Relaxed structures: In0.1875Ga0.8125As0.5625P0.4375/In0.1875Ga0.8125As0.4375P0.5625 on GaAs(001)

Each layer is strained to the substrate's lattice, and an alloy is one quasirandom cell.

A superlattice of the two layers (As24Ga40In8P24), relaxed in r2SCAN:
96
Lattice="7.9917 0 0 0 7.9917 0 0 0 33.5815" pbc="T T T"
Ga 3.998 4.037 0.648
In 0.058 0.007 0.743
Ga 0 3.989 0.712
Ga 3.946 7.939 0.749
As 2.033 3.995 2.107
As 5.963 3.991 2.1
P 2.102 7.974 2.225
As 5.904 7.982 2.191
Ga 2.091 1.972 3.525
Ga 5.97 5.966 3.549
Ga 5.916 2.01 3.552
Ga 2.043 6 3.552
P 7.986 5.923 4.807
As 0.011 2.058 4.85
P 4.021 5.993 4.913
P 3.998 1.98 4.957
Ga 4.011 4.008 6.216
Ga 7.979 4.061 6.244
Ga 4.018 7.958 6.308
In 7.97 7.922 6.352
As 2.02 4.099 7.596
As 5.969 4.01 7.685
P 2.113 7.876 7.704
P 5.881 7.977 7.797
In 2.03 1.986 9.083
Ga 5.943 1.98 9.103
Ga 2.09 5.998 9.121
Ga 5.911 6.011 9.141
As 0.013 5.936 10.448
As 7.898 2.065 10.542
P 3.991 5.99 10.563
As 4.072 1.999 10.66
Ga 7.979 4.027 11.968
Ga 4.006 4.069 11.972
Ga 3.977 7.918 11.984
In 0.031 7.97 12.056
As 2.003 4.017 13.392
As 5.99 4.041 13.411
P 2.133 7.972 13.456
As 5.872 7.958 13.491
Ga 2.091 1.959 14.771
Ga 5.915 2.018 14.805
Ga 2.039 6.036 14.832
Ga 5.967 5.984 14.896
As 0.011 1.909 16.093
P 0.015 6.086 16.122
P 3.996 2.028 16.204
P 3.991 5.967 16.228
Ga 4.036 0.005 17.494
In 0.02 4.032 17.589
Ga 3.984 3.993 17.586
Ga 7.951 7.951 17.559
As 2.032 7.986 18.911
P 5.96 7.987 18.891
P 2.104 4.004 19.022
P 5.894 3.996 18.977
Ga 2.039 2.018 20.31
Ga 5.952 1.98 20.256
Ga 2.086 5.978 20.339
Ga 5.91 6.007 20.255
As 7.978 1.94 21.638
As 7.963 6.056 21.594
P 4.031 5.985 21.709
As 4.009 2.015 21.758
Ga 4.011 7.926 23.055
Ga 7.958 7.972 23.081
In 7.962 4.02 23.193
Ga 4.023 4.076 23.157
As 2.009 7.889 24.431
As 5.96 7.981 24.523
P 5.881 4.014 24.639
P 2.106 4.116 24.551
In 2.075 2.008 25.932
Ga 5.9 2.019 25.935
Ga 2.035 5.996 25.975
Ga 5.957 5.982 25.97
P 7.983 6.061 27.244
As 7.886 1.929 27.331
P 4.093 1.999 27.443
P 4.007 6.003 27.354
Ga 4.027 4.022 28.722
Ga 7.925 7.919 28.712
Ga 4.057 7.973 28.712
In 7.971 4.064 28.794
P 2.131 4.015 30.13
As 2.001 7.973 30.07
P 5.984 7.952 30.114
P 5.865 4.027 30.194
Ga 2.039 2.038 31.43
Ga 5.953 1.981 31.429
Ga 2.084 5.955 31.489
Ga 5.91 6.004 31.511
As 0.005 2.085 32.779
As 0.01 5.907 32.805
As 3.989 1.961 32.901
P 3.985 6.02 32.917
